Relaxed point defects in CdMg15O16 (Cmmm)

Each is one defect in a periodic cell, named by the atoms that it adds and removes. Nearby atoms may have rearranged, and its site needn't be the most stable one. Unless it was free, the lattice is the bulk crystal's, which may come from another functional.

Mg in place of one O atom (Cd4Mg61O63, charge -1, atomic moments summing to 0.4 μB), relaxed in r2SCAN:
128
Lattice="0 0 -11.9852 8.4937 6.0104 -5.9926 8.4937 -6.0104 -5.9926" pbc="T T T"
O 14.549 -0.179 -20.911
Mg 10.686 -1.466 -19.517
O 12.708 -1.532 -19.451
Mg 10.615 1.523 -19.467
O 12.712 1.509 -19.479
Mg 10.624 4.491 -19.447
O 10.741 -2.948 -18.043
O 10.61 -0.011 -17.976
Mg 12.721 0 -17.969
O 14.738 0.001 -17.97
Mg 8.505 2.961 -17.979
O 10.644 2.973 -17.978
Mg 12.74 3.004 -17.977
Cd 8.434 -5.739 -17.846
Mg 7.633 -3.527 -16.484
O 8.47 -1.603 -16.48
Mg 10.66 -1.522 -16.481
O 12.742 -1.508 -16.482
Mg 14.838 -1.518 -16.482
O 8.499 1.415 -16.481
Mg 10.625 1.5 -16.481
O 12.723 1.505 -16.482
O 8.512 4.254 -16.481
Mg 6.387 4.372 -16.483
Mg 10.613 4.496 -16.48
Cd 8.451 -5.734 -15.126
O 6.352 -2.972 -15.017
Mg 4.275 -0.004 -14.975
O 6.381 -0.013 -14.984
Mg 8.498 0.008 -14.973
O 10.608 -0.011 -14.986
Mg 12.721 -0.001 -14.993
O 14.738 0.002 -14.997
O 6.354 2.938 -14.985
Mg 8.505 2.962 -14.983
O 10.644 2.971 -14.983
Mg 12.741 3.004 -14.984
O 10.739 -2.949 -14.922
Mg 8.797 -2.895 -14.607
Mg 6.372 -4.5 -13.509
O 4.281 -1.523 -13.497
Mg 6.364 -1.504 -13.478
O 12.703 -1.535 -13.514
Mg 2.196 1.491 -13.519
O 4.288 1.496 -13.496
Mg 6.371 1.497 -13.491
O 8.494 1.474 -13.486
Mg 10.613 1.523 -13.496
O 12.71 1.508 -13.484
O 8.492 4.318 -13.509
Mg 6.352 4.466 -13.497
Mg 10.626 4.49 -13.515
Mg 10.684 -1.468 -13.448
O 8.518 -1.397 -13.427
O 8.57 -4.214 -13.238
O 14.533 -0.193 -12.055
Mg 12.599 -0.073 -12.063
O 6.344 -2.969 -11.984
O 10.668 -2.96 -11.963
O 2.298 -0.039 -12.006
Mg 4.289 -0.013 -11.988
O 6.374 0.008 -11.988
Mg 8.488 0.037 -11.98
O 10.59 0.008 -11.992
Mg 4.277 3.007 -11.997
O 6.362 2.99 -11.989
Mg 8.492 2.963 -12.001
O 10.623 2.998 -11.99
Mg 12.724 3 -11.992
Cd 8.497 6.001 -12.028
Mg 8.493 -2.886 -11.88
Mg 6.348 -4.479 -10.488
Mg 10.648 -4.474 -10.489
O 8.494 -4.312 -10.489
O 4.277 -1.517 -10.489
Mg 6.338 -1.487 -10.489
Mg 10.639 -1.502 -10.488
O 12.685 -1.535 -10.487
O 8.492 -1.424 -10.489
Mg 14.42 0.943 -10.498
Mg 2.202 1.506 -10.485
O 4.286 1.517 -10.489
Mg 6.367 1.51 -10.489
O 8.489 1.485 -10.489
Mg 10.586 1.514 -10.489
O 12.601 1.484 -10.489
O 8.494 4.32 -10.488
Mg 8.495 -2.885 -9.098
O 6.346 -2.97 -8.994
O 10.672 -2.958 -9.018
O 2.308 -0.046 -8.968
Mg 4.293 -0.015 -8.988
O 6.375 0.007 -8.991
Mg 8.489 0.036 -8.999
O 10.593 0.009 -8.986
Mg 4.276 3.005 -8.98
O 6.361 2.989 -8.989
Mg 8.493 2.962 -8.978
O 10.624 2.997 -8.988
Mg 12.725 2.999 -8.987
Mg 12.606 -0.071 -8.917
Cd 8.497 6.002 -8.946
O 8.59 -4.21 -7.74
O 8.519 -1.395 -7.552
Mg 6.375 -4.503 -7.464
O 4.283 -1.524 -7.479
Mg 6.364 -1.504 -7.499
Mg 2.194 1.488 -7.461
O 4.289 1.495 -7.481
Mg 6.371 1.496 -7.487
O 8.495 1.473 -7.492
O 8.495 4.313 -7.471
Mg 6.35 4.463 -7.483
Mg 8.797 -2.891 -6.372
O 6.35 -2.965 -5.962
O 2.265 -0.007 -5.977
Mg 4.275 -0.005 -6.003
O 6.382 -0.013 -5.994
Mg 8.499 0.009 -6.005
O 6.355 2.935 -5.993
Mg 4.256 2.995 -5.986
Mg 2.156 -1.522 -4.496
O 4.255 -1.517 -4.496
Mg 6.285 -1.411 -4.497
O 4.279 1.488 -4.496
Mg 6.374 1.489 -4.497
O 2.266 -0.008 -3.013
Mg 4.256 2.995 -3.007

Cd in place of one O atom (Cd5Mg60O63, charge +4), loosely relaxed in r2SCAN:
128
Lattice="0 0 -11.9852 8.4937 6.0104 -5.9926 8.4937 -6.0104 -5.9926" pbc="T T T"
O 14.758 -0.009 -21.018
O 12.715 -1.523 -19.473
O 12.733 1.502 -19.502
Mg 14.815 1.514 -19.459
Mg 10.666 4.445 -19.491
O 10.59 -0.039 -17.983
Mg 12.703 -0.007 -17.969
O 14.748 -0.004 -17.998
O 10.632 2.98 -17.979
Mg 12.743 2.986 -17.977
O 10.545 -3.071 -17.928
Cd 8.224 -3.995 -16.475
O 8.511 -1.69 -16.479
Mg 10.642 -1.513 -16.48
O 12.708 -1.538 -16.48
O 8.493 1.432 -16.48
Mg 10.628 1.479 -16.48
O 12.724 1.495 -16.48
Mg 14.814 1.528 -16.481
O 8.484 4.304 -16.48
Mg 10.69 4.415 -16.48
O 6.505 -3.124 -15.074
O 10.546 -3.073 -15.03
O 6.4 -0.053 -14.982
Mg 4.287 -0.015 -14.989
O 10.59 -0.039 -14.976
Mg 12.703 -0.007 -14.993
O 14.747 -0.005 -14.968
Mg 8.49 2.903 -14.972
O 6.351 2.974 -14.983
O 10.632 2.981 -14.98
Mg 12.743 2.986 -14.983
Mg 8.493 0.074 -14.931
Cd 8.504 5.881 -14.923
Mg 8.594 -2.679 -14.592
O 8.51 -4.334 -13.554
O 4.281 -1.532 -13.496
O 12.715 -1.524 -13.487
Mg 2.188 1.51 -13.504
O 4.257 1.498 -13.472
Mg 6.366 1.502 -13.472
O 8.488 1.492 -13.476
Mg 10.607 1.505 -13.474
O 12.732 1.502 -13.459
Mg 14.815 1.512 -13.503
O 8.486 4.311 -13.49
Mg 6.316 4.442 -13.467
Mg 10.665 4.446 -13.467
Mg 6.343 -1.441 -13.415
O 8.494 -1.358 -13.358
Mg 10.668 -1.437 -13.412
O 6.372 -2.995 -12.009
O 10.618 -2.994 -12.003
Mg 4.322 -0.023 -11.997
O 6.37 0.012 -11.977
O 10.607 0.008 -11.98
Mg 12.638 -0.041 -12.014
O 14.758 -0.01 -11.95
Mg 8.483 2.937 -11.978
Mg 4.293 3.004 -11.995
O 6.357 2.997 -11.989
O 10.609 3 -11.991
Mg 12.654 3.005 -11.999
Cd 8.494 6.003 -11.96
Mg 8.491 -2.915 -11.906
O 2.222 0.001 -11.949
Mg 8.488 0.044 -11.945
O 8.494 -4.316 -10.488
O 4.268 -1.516 -10.486
Mg 6.366 -1.482 -10.487
O 8.49 -1.456 -10.487
Mg 10.612 -1.489 -10.487
O 12.717 -1.513 -10.489
Mg 14.403 1.358 -10.489
Mg 2.443 1.451 -10.486
O 4.34 1.506 -10.488
Mg 6.384 1.505 -10.487
O 8.485 1.481 -10.487
Mg 10.565 1.5 -10.487
O 12.571 1.502 -10.488
O 8.485 4.311 -10.488
Mg 6.335 4.465 -10.489
Mg 10.637 4.466 -10.486
Mg 8.491 -2.916 -9.067
O 6.37 -2.995 -8.965
O 10.618 -2.994 -8.972
O 2.223 0.002 -9.018
Mg 4.323 -0.023 -8.978
O 6.369 0.012 -8.997
Mg 8.489 0.043 -9.028
O 10.607 0.007 -8.995
Mg 12.639 -0.041 -8.96
Mg 8.484 2.938 -8.996
Mg 4.295 3.003 -8.981
O 6.358 2.997 -8.986
O 10.61 2.999 -8.984
Mg 12.656 3.006 -8.975
Cd 8.493 6.003 -9.015
Mg 6.344 -1.441 -7.56
O 8.492 -1.359 -7.615
Mg 10.669 -1.439 -7.56
O 4.28 -1.532 -7.478
Mg 2.188 1.507 -7.469
O 4.258 1.497 -7.503
Mg 6.367 1.502 -7.503
O 8.489 1.491 -7.498
Mg 10.609 1.504 -7.501
O 8.489 4.311 -7.484
Mg 6.318 4.441 -7.51
O 8.505 -4.333 -7.424
Mg 8.594 -2.68 -6.382
O 6.4 -0.054 -5.993
O 2.242 -0.01 -6.001
Mg 4.288 -0.015 -5.984
Mg 8.493 0.073 -6.044
Mg 8.492 2.904 -6.003
Mg 4.246 2.977 -5.989
O 6.352 2.975 -5.993
Cd 8.504 5.885 -6.05
O 6.508 -3.13 -5.899
O 4.286 -1.562 -4.495
Mg 6.36 -1.518 -4.494
Mg 2.174 1.525 -4.494
O 4.266 1.487 -4.495
Mg 6.359 1.47 -4.495
Mg 6.303 4.402 -4.495
O 2.241 -0.009 -2.983
Mg 4.246 2.978 -3

Cd in place of one O atom (Cd5Mg60O63, charge -2), loosely relaxed in r2SCAN:
128
Lattice="0 0 -11.9852 8.4937 6.0104 -5.9926 8.4937 -6.0104 -5.9926" pbc="T T T"
O 14.565 -0.018 -20.978
Mg 10.646 -1.495 -19.485
O 12.712 -1.515 -19.469
Mg 14.795 -1.54 -19.483
Mg 10.624 1.504 -19.47
O 12.702 1.515 -19.471
Mg 10.605 -4.483 -19.433
O 10.721 -2.953 -18.008
Mg 8.493 0.019 -17.971
O 10.623 0.002 -17.984
Mg 12.709 0.008 -17.977
O 14.73 -0.006 -17.973
O 10.662 2.972 -17.988
Mg 12.748 2.995 -17.976
Cd 8.492 -4.503 -16.461
Mg 10.621 -1.521 -16.478
O 12.738 -1.503 -16.481
Mg 14.841 -1.516 -16.483
O 8.493 -1.363 -16.479
O 8.49 1.416 -16.481
Mg 10.63 1.499 -16.48
O 12.726 1.504 -16.481
O 8.514 4.074 -16.482
O 6.294 -2.983 -14.98
Mg 4.276 0.003 -14.985
O 6.36 -0.006 -14.976
Mg 8.491 0.022 -14.988
O 10.62 0.005 -14.976
Mg 12.705 0.008 -14.985
O 14.729 -0.006 -14.995
Mg 8.491 2.854 -14.972
O 6.325 2.967 -14.976
O 10.658 2.972 -14.971
Mg 12.747 2.995 -14.985
O 10.73 -2.943 -14.94
Mg 8.53 -2.772 -14.819
Cd 8.49 5.698 -14.828
Mg 6.391 -4.492 -13.537
Mg 10.595 -4.487 -13.531
Mg 2.18 -1.539 -13.477
O 4.27 -1.516 -13.492
Mg 6.343 -1.501 -13.478
Mg 10.646 -1.494 -13.471
O 12.703 -1.518 -13.494
Mg 14.778 -1.539 -13.482
O 8.489 1.432 -13.476
O 4.28 1.509 -13.49
Mg 6.359 1.5 -13.488
Mg 10.619 1.506 -13.491
O 12.693 1.516 -13.495
O 8.488 -4.138 -13.358
O 8.492 -1.387 -13.448
O 8.482 4.125 -13.407
Cd 8.493 -5.979 -12.057
O 6.335 -2.968 -11.973
O 10.644 -2.971 -11.967
O 2.369 -0.001 -11.978
Mg 4.329 -0.02 -12.003
O 6.381 0.001 -11.983
Mg 8.487 0.01 -11.988
O 10.586 0.002 -11.981
Mg 12.613 -0.029 -12.012
O 14.532 -0.04 -12.01
Mg 4.28 3.024 -12.004
O 6.352 2.982 -11.976
O 10.627 2.985 -11.977
Mg 12.705 3.016 -12.004
Mg 8.49 -2.891 -11.922
Mg 8.489 2.908 -11.943
Mg 6.34 -4.475 -10.491
Mg 10.643 -4.475 -10.488
O 8.491 -4.311 -10.487
Mg 2.146 -1.512 -10.485
O 4.295 -1.526 -10.491
Mg 6.348 -1.505 -10.488
Mg 10.628 -1.51 -10.484
O 12.676 -1.535 -10.485
Mg 14.827 -1.517 -10.489
O 8.489 -1.441 -10.484
Mg 14.536 1.423 -10.518
Mg 2.435 1.492 -10.468
O 4.367 1.526 -10.487
Mg 6.374 1.506 -10.487
O 8.488 1.462 -10.484
Mg 10.602 1.507 -10.486
O 12.606 1.52 -10.491
O 8.49 4.332 -10.487
Mg 10.637 4.491 -10.486
O 6.34 -2.974 -9.001
O 10.647 -2.97 -9.004
Mg 8.493 -2.898 -9.046
O 2.415 -0.017 -8.989
Mg 4.35 -0.022 -8.966
O 6.388 0.001 -8.991
Mg 8.49 0.007 -8.982
O 10.592 0.002 -8.991
Mg 12.63 -0.025 -8.969
Mg 8.492 2.916 -9.023
Mg 4.281 3.025 -8.966
O 6.358 2.987 -8.994
O 10.631 2.983 -8.999
Mg 12.711 3.013 -8.977
Cd 8.491 -5.983 -8.933
O 8.517 -4.161 -7.614
O 8.518 4.151 -7.56
Mg 2.191 -1.538 -7.495
O 4.277 -1.518 -7.48
Mg 6.344 -1.502 -7.496
O 8.492 -1.398 -7.52
O 8.492 1.436 -7.498
O 4.288 1.512 -7.481
Mg 6.362 1.501 -7.483
Mg 6.382 -4.496 -7.447
Mg 8.511 -2.794 -6.146
Cd 8.425 5.724 -6.129
O 6.28 -2.976 -6.012
O 2.257 -0.007 -5.98
Mg 4.279 0.005 -5.99
O 6.363 -0.005 -5.998
Mg 8.497 2.858 -6.005
Mg 4.233 2.994 -5.989
O 6.33 2.969 -6.002
O 4.252 -1.511 -4.494
Mg 6.372 -1.532 -4.496
O 4.259 1.499 -4.494
Mg 6.354 1.494 -4.496
O 2.254 -0.007 -3
Mg 4.234 2.994 -3.001

Cd in place of one O atom (Cd5Mg60O63, charge +3, atomic moments summing to 0.8 μB), loosely relaxed in r2SCAN:
128
Lattice="0 0 -11.9852 8.4937 6.0104 -5.9926 8.4937 -6.0104 -5.9926" pbc="T T T"
O 14.731 -0.018 -21.001
O 12.719 -1.523 -19.473
O 12.728 1.503 -19.495
Mg 14.819 1.515 -19.463
Mg 10.665 4.451 -19.487
O 10.587 -3.037 -17.958
O 10.595 -0.031 -17.982
Mg 12.706 -0.005 -17.969
O 14.746 -0.003 -17.993
O 10.633 2.979 -17.979
Mg 12.743 2.989 -17.976
Cd 8.178 -3.986 -16.478
O 8.513 -1.665 -16.479
Mg 10.648 -1.511 -16.48
O 12.715 -1.529 -16.48
O 8.493 1.428 -16.48
Mg 10.627 1.482 -16.48
O 12.724 1.496 -16.48
Mg 14.816 1.527 -16.481
O 8.486 4.287 -16.479
Mg 10.682 4.427 -16.48
O 6.465 -3.097 -15.054
O 10.587 -3.038 -15
Mg 4.288 -0.015 -14.989
O 6.398 -0.047 -14.982
O 10.594 -0.032 -14.977
Mg 12.705 -0.005 -14.992
O 14.746 -0.004 -14.972
Mg 8.49 2.909 -14.974
O 6.351 2.971 -14.983
O 10.633 2.979 -14.98
Mg 12.742 2.988 -14.985
Mg 8.493 0.063 -14.939
Cd 8.509 5.899 -14.933
Mg 8.621 -2.695 -14.598
O 8.509 -4.317 -13.515
O 4.281 -1.533 -13.497
O 12.719 -1.523 -13.487
Mg 2.189 1.509 -13.504
O 4.263 1.498 -13.479
Mg 6.364 1.499 -13.474
O 8.488 1.487 -13.476
Mg 10.61 1.504 -13.476
O 12.727 1.502 -13.466
Mg 14.818 1.514 -13.499
O 8.485 4.306 -13.485
Mg 6.319 4.447 -13.472
Mg 10.665 4.451 -13.471
Mg 6.344 -1.458 -13.43
O 8.495 -1.363 -13.365
Mg 10.676 -1.448 -13.422
O 6.366 -2.995 -12.002
O 10.625 -2.994 -11.995
O 2.247 -0.009 -11.969
Mg 4.314 -0.022 -11.998
O 6.368 0.007 -11.979
O 10.606 0.004 -11.981
Mg 12.642 -0.045 -12.02
O 14.731 -0.018 -11.965
Mg 8.483 2.94 -11.98
Mg 4.28 3.004 -11.996
O 6.353 2.994 -11.989
O 10.612 2.997 -11.991
Mg 12.671 3.005 -11.999
Cd 8.495 6.001 -11.966
Mg 8.491 -2.925 -11.912
Mg 8.487 0.038 -11.948
O 8.494 -4.32 -10.487
O 4.269 -1.519 -10.487
Mg 6.363 -1.488 -10.487
O 8.49 -1.46 -10.487
Mg 10.615 -1.495 -10.487
O 12.716 -1.516 -10.488
Mg 14.402 1.334 -10.49
Mg 2.395 1.452 -10.486
O 4.319 1.506 -10.487
Mg 6.373 1.504 -10.487
O 8.484 1.478 -10.487
Mg 10.569 1.5 -10.487
O 12.571 1.499 -10.487
O 8.485 4.311 -10.487
Mg 6.334 4.466 -10.488
Mg 10.64 4.465 -10.486
Mg 8.491 -2.925 -9.062
O 6.365 -2.995 -8.972
O 10.624 -2.994 -8.979
O 2.247 -0.008 -9
Mg 4.314 -0.022 -8.977
O 6.368 0.008 -8.996
Mg 8.488 0.038 -9.025
O 10.606 0.003 -8.993
Mg 12.643 -0.045 -8.954
Mg 8.483 2.941 -8.994
Mg 4.281 3.003 -8.98
O 6.354 2.994 -8.986
O 10.614 2.997 -8.983
Mg 12.672 3.006 -8.975
Cd 8.494 6.001 -9.009
O 8.494 -1.364 -7.608
Mg 10.677 -1.449 -7.551
O 8.505 -4.317 -7.461
O 4.281 -1.533 -7.477
Mg 6.345 -1.457 -7.546
Mg 2.19 1.508 -7.469
O 4.264 1.497 -7.495
Mg 6.365 1.5 -7.5
O 8.489 1.487 -7.498
Mg 10.612 1.504 -7.498
O 8.486 4.307 -7.488
Mg 6.319 4.447 -7.504
Mg 8.62 -2.697 -6.375
O 2.245 -0.011 -5.996
Mg 4.288 -0.015 -5.985
O 6.398 -0.049 -5.993
Mg 8.494 0.063 -6.036
Mg 8.491 2.91 -6
Mg 4.248 2.979 -5.987
O 6.351 2.971 -5.992
Cd 8.508 5.901 -6.04
O 6.466 -3.101 -5.921
O 4.28 -1.554 -4.495
Mg 6.357 -1.519 -4.494
Mg 2.172 1.524 -4.494
O 4.267 1.487 -4.495
Mg 6.36 1.47 -4.495
Mg 6.312 4.408 -4.495
O 2.244 -0.01 -2.988
Mg 4.248 2.979 -3.003

Cd in place of one O atom (Cd5Mg60O63, charge +1, atomic moments summing to 0.7 μB), loosely relaxed in r2SCAN:
128
Lattice="0 0 -11.9852 8.4937 6.0104 -5.9926 8.4937 -6.0104 -5.9926" pbc="T T T"
O 14.692 -0.03 -20.98
O 12.711 -1.525 -19.467
O 12.717 1.502 -19.478
Mg 14.826 1.521 -19.467
Mg 10.673 4.456 -19.48
O 10.602 -3.025 -17.969
O 10.599 -0.026 -17.98
Mg 12.701 -0.008 -17.971
O 14.737 -0.013 -17.982
O 10.634 2.974 -17.978
Mg 12.739 2.99 -17.972
Cd 8.464 -4.142 -16.492
O 8.494 -1.598 -16.485
Mg 10.621 -1.535 -16.476
O 12.713 -1.531 -16.482
O 8.492 1.428 -16.48
Mg 10.623 1.481 -16.48
O 12.716 1.494 -16.482
Mg 14.816 1.533 -16.483
O 8.49 4.274 -16.477
Mg 10.66 4.448 -16.479
O 6.375 -3.029 -14.992
O 10.639 -3.002 -14.959
Mg 4.283 -0.009 -14.989
O 6.385 -0.027 -14.981
Mg 8.491 0.03 -14.962
O 10.598 -0.023 -14.981
Mg 12.7 -0.007 -14.992
O 14.737 -0.012 -14.988
Mg 8.49 2.913 -14.983
O 6.348 2.973 -14.981
O 10.633 2.974 -14.982
Mg 12.737 2.99 -14.99
Cd 8.51 5.915 -14.874
Mg 8.528 -2.771 -14.614
O 4.273 -1.526 -13.493
Mg 6.332 -1.476 -13.45
O 12.711 -1.525 -13.492
Mg 2.158 1.519 -13.494
O 4.266 1.503 -13.483
Mg 6.365 1.498 -13.482
O 8.49 1.473 -13.481
Mg 10.615 1.5 -13.485
O 12.71 1.504 -13.489
Mg 14.821 1.521 -13.499
O 8.487 4.278 -13.469
Mg 6.311 4.456 -13.479
Mg 10.676 4.455 -13.476
Mg 10.661 -1.472 -13.445
O 8.492 -1.378 -13.387
O 8.491 -4.276 -13.345
O 6.343 -2.981 -11.982
O 10.642 -2.981 -11.974
O 2.293 -0.032 -11.982
Mg 4.313 -0.029 -12.006
O 6.37 0.005 -11.983
Mg 8.491 0.03 -11.962
O 10.609 0.005 -11.983
Mg 12.657 -0.035 -12.014
O 14.658 -0.046 -12
Mg 8.489 2.933 -11.983
Mg 4.268 3.005 -11.998
O 6.353 2.989 -11.988
O 10.625 2.992 -11.988
Mg 12.708 3.009 -12.004
Cd 8.492 5.999 -11.959
Mg 8.491 -2.915 -11.902
O 8.493 -4.314 -10.487
O 4.272 -1.522 -10.488
Mg 6.352 -1.493 -10.489
Mg 10.63 -1.494 -10.485
O 12.709 -1.522 -10.484
O 8.491 -1.448 -10.488
Mg 2.432 1.408 -10.465
Mg 14.527 1.395 -10.511
O 4.342 1.506 -10.485
Mg 6.376 1.502 -10.487
O 8.49 1.477 -10.487
Mg 10.6 1.502 -10.487
O 12.628 1.505 -10.489
O 8.489 4.301 -10.485
Mg 6.326 4.466 -10.489
Mg 10.655 4.466 -10.484
Mg 8.491 -2.912 -9.075
O 6.341 -2.98 -9
O 10.642 -2.979 -8.993
O 2.312 -0.042 -8.973
Mg 4.32 -0.032 -8.963
O 6.371 0.006 -8.993
Mg 8.491 0.032 -9.014
O 10.612 0.005 -8.992
Mg 12.667 -0.032 -8.966
Mg 8.49 2.933 -8.99
Mg 4.271 3.009 -8.969
O 6.353 2.99 -8.986
O 10.628 2.991 -8.986
Mg 12.713 3.005 -8.976
Cd 8.491 6.002 -9.011
O 8.499 -4.265 -7.632
O 8.49 -1.374 -7.59
O 4.271 -1.525 -7.482
Mg 6.325 -1.472 -7.529
Mg 10.655 -1.471 -7.528
Mg 2.167 1.52 -7.47
O 4.272 1.502 -7.484
Mg 6.367 1.499 -7.49
O 8.492 1.474 -7.493
Mg 10.617 1.499 -7.492
O 8.49 4.276 -7.504
Mg 6.303 4.455 -7.497
Mg 8.489 -2.764 -6.364
Cd 8.474 5.914 -6.101
O 6.352 -3.009 -6.007
O 2.247 -0.013 -5.985
Mg 4.285 -0.009 -5.982
O 6.386 -0.025 -5.994
Mg 8.492 0.032 -6.014
Mg 8.491 2.912 -5.99
Mg 4.247 2.989 -5.982
O 6.349 2.972 -5.992
O 4.269 -1.533 -4.493
Mg 6.365 -1.539 -4.497
Mg 2.167 1.533 -4.491
O 4.267 1.492 -4.491
Mg 6.36 1.478 -4.494
Mg 6.323 4.446 -4.496
O 2.246 -0.013 -2.993
Mg 4.245 2.989 -3.002

Cd in place of one O atom (Cd5Mg60O63, charge -1, atomic moments summing to 2 μB), loosely relaxed in r2SCAN:
128
Lattice="0 0 -11.9852 8.4937 6.0104 -5.9926 8.4937 -6.0104 -5.9926" pbc="T T T"
Mg 12.715 3.02 -20.955
O 14.619 -0.066 -20.929
Mg 10.653 -1.486 -19.495
O 12.713 -1.518 -19.471
Mg 14.788 -1.548 -19.474
Mg 10.623 1.499 -19.47
O 12.705 1.507 -19.469
Mg 10.634 -4.482 -19.447
O 10.705 -2.938 -18.04
O 10.614 0.002 -17.984
Mg 12.704 -0.001 -17.974
O 14.738 -0.009 -17.97
O 10.643 2.969 -17.984
Mg 12.743 2.993 -17.974
Cd 8.486 -4.381 -16.479
Mg 10.614 -1.54 -16.48
O 12.732 -1.512 -16.48
O 8.491 -1.397 -16.48
O 8.491 1.436 -16.48
Mg 10.626 1.487 -16.479
O 12.723 1.5 -16.48
O 8.49 4.152 -16.48
Mg 10.652 4.47 -16.479
Mg 12.758 -2.991 -14.962
Mg 4.278 -0.001 -14.986
O 6.367 0.002 -14.975
Mg 8.491 0.029 -14.985
O 10.614 0.001 -14.975
Mg 12.704 -0.001 -14.986
O 14.739 -0.009 -14.992
Mg 8.491 2.88 -14.976
O 6.339 2.968 -14.976
O 10.643 2.968 -14.975
Mg 12.743 2.992 -14.985
O 6.275 -2.937 -14.919
O 10.702 -2.942 -14.923
Cd 8.489 5.803 -14.872
Mg 8.487 -2.764 -14.769
Mg 6.348 -4.482 -13.513
Mg 10.633 -4.482 -13.513
Mg 2.194 -1.548 -13.486
O 4.268 -1.518 -13.489
Mg 6.329 -1.486 -13.464
Mg 10.652 -1.487 -13.465
O 12.713 -1.519 -13.49
Mg 14.788 -1.548 -13.486
O 4.278 1.507 -13.49
Mg 6.36 1.499 -13.489
O 8.491 1.458 -13.475
Mg 10.623 1.498 -13.489
O 12.705 1.507 -13.49
O 8.491 -4.236 -13.389
O 8.49 -1.396 -13.425
O 8.488 4.223 -13.437
Cd 8.491 -5.999 -11.995
O 6.344 -2.982 -11.97
O 10.637 -2.981 -11.971
O 2.364 -0.067 -12.032
O 14.623 -0.065 -12.03
Mg 4.329 -0.032 -12.012
O 6.38 0.002 -11.982
Mg 8.491 0.013 -11.978
O 10.602 0.002 -11.982
Mg 12.655 -0.033 -12.012
Mg 8.49 2.922 -11.969
Mg 4.265 3.019 -12.005
O 6.354 2.987 -11.983
O 10.627 2.987 -11.982
Mg 12.715 3.02 -12.005
Mg 8.491 -2.914 -11.934
Mg 6.329 -4.474 -10.487
Mg 10.653 -4.474 -10.487
O 8.492 -4.307 -10.487
O 4.288 -1.529 -10.487
Mg 6.357 -1.507 -10.487
Mg 10.626 -1.507 -10.488
O 12.695 -1.528 -10.488
O 8.491 -1.449 -10.487
Mg 2.42 1.424 -10.489
Mg 14.569 1.427 -10.486
O 4.349 1.506 -10.488
Mg 6.374 1.501 -10.488
O 8.492 1.466 -10.487
Mg 10.612 1.501 -10.487
O 12.638 1.507 -10.487
O 8.49 4.31 -10.487
Mg 6.332 4.48 -10.487
Mg 10.65 4.48 -10.487
Cd 8.491 -5.998 -8.98
O 6.345 -2.982 -9.003
O 10.638 -2.981 -9.004
Mg 8.491 -2.914 -9.04
Mg 4.328 -0.032 -8.962
O 6.38 0.002 -8.993
Mg 8.492 0.012 -8.996
O 10.602 0.002 -8.992
Mg 12.653 -0.032 -8.963
Mg 8.491 2.923 -9.005
O 6.354 2.986 -8.992
O 10.627 2.988 -8.992
O 2.361 -0.066 -8.942
O 8.493 -4.236 -7.585
Mg 6.349 -4.482 -7.461
Mg 2.193 -1.549 -7.488
O 4.268 -1.518 -7.485
Mg 6.329 -1.486 -7.51
O 8.491 -1.397 -7.549
O 4.278 1.506 -7.485
Mg 6.359 1.498 -7.485
O 8.491 1.458 -7.499
O 8.489 4.224 -7.537
Mg 8.492 -2.764 -6.205
O 6.276 -2.94 -6.054
Cd 8.494 5.802 -6.103
O 2.242 -0.008 -5.982
Mg 4.278 -0.001 -5.989
O 6.368 0.002 -6
Mg 8.491 0.029 -5.99
Mg 8.49 2.881 -5.998
Mg 4.239 2.993 -5.99
O 6.339 2.967 -6
O 4.249 -1.512 -4.495
Mg 6.368 -1.54 -4.495
O 4.26 1.5 -4.495
Mg 6.356 1.487 -4.495
Mg 6.331 4.471 -4.495
O 2.243 -0.008 -3.004
Mg 4.239 2.993 -3.001
